Relaxed structures: Pmc21 InGaN2(100) [wurtzite (11-20)] on P-4m2 AlGaAs2(001) [zincblende (100)]

1 cell of InGaN2(100) on 2 of AlGaAs2(001), with [010] along [110]; the film is strained by +3.7% and −3.4% in the plane and +0.4% along its normal. The learned potential PET-MAD placed the film on the substrate, for up to three pairs of terminations. DFT then relaxed up to 6 Å on each side of the interface, with the rest of the substrate held and the rest of the film rigid, and the same atoms of each slab alone.

The interface (8 Al, 16 As, 22 Ga, 14 In and 28 N atoms), relaxed in r2SCAN+rVV10:
88
Lattice="3.9959 3.9959 0 -3.9959 3.9959 0 0 0 57.6" pbc="T T F"
Ga 0 0 6.669
As -0.003 2.283 6.717
As 0 5.709 6.721
Al -1.999 5.991 8.212
Al 1.997 5.99 8.214
As 2.004 3.992 9.65
As -2.003 3.994 9.65
Ga 0 0 11.063
Ga 0 3.996 11.063
As 0 1.998 12.484
As 0 5.994 12.484
Al -1.998 1.998 13.899
Al 1.998 1.998 13.899
As -1.998 3.996 15.314
As 1.998 3.996 15.314
Ga 0 0 16.735
Ga 0 3.996 16.735
As 0 1.998 18.156
As 0 5.994 18.156
Al -1.998 1.998 19.571
Al 1.998 1.998 19.571
As -1.998 3.996 20.986
As 1.998 3.996 20.986
Ga 0.007 4.027 22.404
Ga -0.007 7.949 22.399
As -0.002 1.987 23.75
As 0.022 5.993 23.882
Al 1.927 2.001 25.204
Al -1.898 2.095 25.259
As 2.023 3.999 26.567
As -2.213 4.047 26.727
Ga -0.036 4.665 27.57
In 2.807 3.531 29.056
N 0.146 5.798 29.093
In -1.908 2.773 29.161
N -0.332 1.428 29.288
N 1.435 3.393 30.729
Ga 0.757 1.571 30.81
N -1.807 4.187 30.763
Ga 0.042 4.785 30.814
In 2.74 3.491 32.435
N 0.236 5.867 32.443
N -0.25 1.386 32.511
In -1.853 2.869 32.468
Ga 0.796 1.55 34.133
N 1.433 3.383 34.133
N -1.743 4.207 34.134
Ga 0.096 4.835 34.134
N -0.242 1.378 35.81
In -1.842 2.887 35.812
In 2.755 3.475 35.81
N 0.261 5.871 35.811
Ga 0.796 1.55 37.488
N 1.433 3.383 37.488
N -1.743 4.207 37.489
Ga 0.096 4.835 37.489
N -0.242 1.378 39.165
In -1.842 2.887 39.167
In 2.755 3.475 39.165
N 0.261 5.871 39.166
Ga 0.796 1.55 40.843
N 1.433 3.383 40.843
N -1.743 4.207 40.844
Ga 0.096 4.835 40.844
N -0.242 1.378 42.52
In -1.842 2.887 42.522
In 2.755 3.475 42.52
N 0.261 5.871 42.521
Ga 0.796 1.55 44.198
N 1.433 3.383 44.198
N -1.743 4.207 44.199
Ga 0.096 4.835 44.199
N -0.242 1.378 45.875
In -1.842 2.887 45.877
In 2.755 3.475 45.875
N 0.261 5.871 45.876
Ga 0.81 1.555 47.518
Ga 0.086 4.824 47.521
N 1.448 3.391 47.565
N -1.753 4.188 47.567
N -0.253 1.401 49.195
N 0.239 5.89 49.195
In -1.883 2.876 49.299
In 2.76 3.524 49.297
Ga 1.02 1.639 50.628
Ga 0.001 4.618 50.629
N 1.381 3.433 50.936
N -1.792 4.253 50.936

The strained slab of Pmc21 InGaN2(100) [wurtzite (11-20)] alone (14 Ga, 14 In and 28 N atoms), relaxed in r2SCAN+rVV10:
56
Lattice="3.9959 3.9959 0 -3.9959 3.9959 0 0 0 35.84" pbc="T T F"
N -0.245 1.379 7.031
N 0.256 5.875 7.031
In -1.828 2.708 7.114
In 2.923 3.463 7.113
N 1.423 3.377 8.632
N -1.743 4.208 8.632
Ga 0.788 1.543 8.652
Ga 0.092 4.842 8.653
In -1.836 2.88 10.344
In 2.751 3.469 10.343
N -0.238 1.373 10.358
N 0.262 5.867 10.36
Ga 0.795 1.544 12.017
N 1.432 3.377 12.017
N -1.744 4.2 12.018
Ga 0.095 4.829 12.018
N -0.243 1.371 13.694
In -1.843 2.88 13.696
In 2.754 3.469 13.694
N 0.26 5.865 13.695
Ga 0.795 1.544 15.372
N 1.432 3.377 15.372
N -1.744 4.2 15.373
Ga 0.095 4.829 15.373
N -0.243 1.371 17.049
In 2.754 3.469 17.049
N 0.26 5.865 17.05
In -1.843 2.88 17.051
Ga 0.795 1.544 18.727
N 1.432 3.377 18.727
N -1.744 4.2 18.728
Ga 0.095 4.829 18.728
N -0.243 1.371 20.404
In -1.843 2.88 20.406
In 2.754 3.469 20.404
N 0.26 5.865 20.405
Ga 0.795 1.544 22.082
N 1.432 3.377 22.082
N -1.744 4.2 22.083
Ga 0.095 4.829 22.083
N -0.243 1.371 23.759
In -1.843 2.88 23.761
In 2.754 3.469 23.759
N 0.26 5.865 23.76
Ga 0.809 1.548 25.402
N 1.447 3.385 25.449
Ga 0.085 4.817 25.405
N -1.754 4.181 25.451
N -0.254 1.394 27.079
N 0.238 5.883 27.079
In -1.884 2.87 27.183
In 2.759 3.517 27.181
Ga 1.019 1.633 28.512
Ga 0 4.612 28.513
N 1.38 3.426 28.82
N -1.793 4.247 28.82

The interface (8 Al, 16 As, 22 Ga, 14 In and 28 N atoms), relaxed in r2SCAN+rVV10:
88
Lattice="3.9959 3.9959 0 -3.9959 3.9959 0 0 0 57.6" pbc="T T F"
Ga 0 0 6.829
As -0.003 2.283 6.878
As 0 5.709 6.881
Al -1.999 5.991 8.372
Al 1.997 5.99 8.374
As -2.003 3.994 9.81
As 2.004 3.992 9.81
Ga 0 0 11.223
Ga 0 3.996 11.223
As 0 1.998 12.644
As 0 5.994 12.644
Al -1.998 1.998 14.059
Al 1.998 1.998 14.059
As -1.998 3.996 15.474
As 1.998 3.996 15.474
Ga 0 0 16.895
Ga 0 3.996 16.895
As 0 1.998 18.316
As 0 5.994 18.316
Al -1.998 1.998 19.731
Al 1.998 1.998 19.731
As -1.998 3.996 21.146
As 1.998 3.996 21.146
Ga 0.006 4.039 22.565
Ga -0.007 7.941 22.559
As -0.019 1.988 23.89
As 0.032 5.995 24.06
Al 1.901 1.988 25.338
Al -1.869 2.077 25.453
As 2.011 3.952 26.737
As -2.199 4.067 26.893
Ga -0.042 4.826 27.535
N 0.173 6.13 28.931
Ga 2.904 3.682 29.047
N -0.576 1.501 29.063
Ga -1.961 2.732 29.18
In 0.772 1.551 30.642
N 1.795 3.423 30.68
N -1.79 3.904 30.722
In 0.136 4.847 30.702
N 0.252 6.212 32.34
N -0.542 1.423 32.369
Ga -1.902 2.843 32.386
Ga 2.817 3.588 32.362
In 0.773 1.502 34.035
N 1.771 3.4 34.035
N -1.721 3.898 34.036
In 0.172 4.91 34.037
N -0.549 1.41 35.713
Ga -1.886 2.862 35.714
Ga 2.81 3.573 35.713
N 0.271 6.229 35.714
In 0.773 1.502 37.39
N 1.771 3.4 37.39
N -1.721 3.898 37.391
In 0.172 4.91 37.392
N -0.549 1.41 39.068
Ga -1.886 2.862 39.069
Ga 2.81 3.573 39.068
N 0.271 6.229 39.069
In 0.773 1.502 40.745
N 1.771 3.4 40.745
N -1.721 3.898 40.746
In 0.172 4.91 40.747
N -0.549 1.41 42.423
Ga -1.886 2.862 42.424
Ga 2.81 3.573 42.423
N 0.271 6.229 42.424
In 0.773 1.502 44.101
N 1.771 3.4 44.1
N -1.721 3.898 44.101
In 0.172 4.91 44.102
N -0.549 1.41 45.778
Ga -1.886 2.862 45.779
Ga 2.81 3.573 45.779
N 0.271 6.229 45.779
In 0.774 1.504 47.444
N 1.782 3.402 47.445
N -1.72 3.894 47.445
In 0.178 4.907 47.446
Ga 2.808 3.575 49.148
N -0.553 1.413 49.161
Ga -1.892 2.871 49.151
N 0.27 6.231 49.162
In 0.961 1.507 50.661
In 0.176 4.718 50.664
N 1.776 3.42 50.773
N -1.736 3.903 50.776

The strained slab of Pmc21 InGaN2(100) [wurtzite (11-20)] alone (14 Ga, 14 In and 28 N atoms), relaxed in r2SCAN+rVV10:
56
Lattice="3.9959 3.9959 0 -3.9959 3.9959 0 0 0 35.84" pbc="T T F"
N -0.594 1.438 7.023
N 0.232 6.26 7.023
Ga -1.972 2.624 7.332
Ga 3.041 3.642 7.332
In 0.781 1.534 8.66
In 0.136 4.885 8.66
N 1.756 3.413 8.765
N -1.742 3.909 8.765
N -0.536 1.409 10.391
Ga -1.899 2.841 10.435
Ga 2.823 3.57 10.436
N 0.259 6.203 10.391
In 0.77 1.495 12.08
N 1.768 3.393 12.08
N -1.724 3.891 12.081
In 0.169 4.902 12.082
N -0.552 1.403 13.758
Ga -1.889 2.855 13.758
Ga 2.807 3.566 13.758
N 0.268 6.222 13.759
In 0.77 1.495 15.435
N 1.768 3.393 15.435
N -1.724 3.891 15.436
In 0.169 4.902 15.437
N -0.552 1.403 17.113
Ga -1.889 2.855 17.114
Ga 2.807 3.566 17.113
N 0.268 6.222 17.114
In 0.77 1.495 18.79
N 1.768 3.393 18.79
N -1.724 3.891 18.791
In 0.169 4.902 18.792
N -0.552 1.403 20.468
Ga -1.889 2.855 20.469
Ga 2.807 3.566 20.468
N 0.268 6.222 20.469
In 0.77 1.495 22.145
N 1.768 3.393 22.145
N -1.724 3.891 22.146
In 0.169 4.902 22.147
N -0.552 1.403 23.823
Ga -1.889 2.855 23.824
Ga 2.807 3.566 23.823
N 0.268 6.222 23.824
In 0.771 1.497 25.489
N 1.779 3.395 25.49
N -1.722 3.887 25.49
In 0.175 4.9 25.491
N -0.556 1.406 27.206
Ga -1.895 2.864 27.195
Ga 2.805 3.568 27.193
N 0.267 6.224 27.207
In 0.958 1.5 28.706
In 0.173 4.711 28.709
N 1.773 3.413 28.817
N -1.739 3.896 28.821
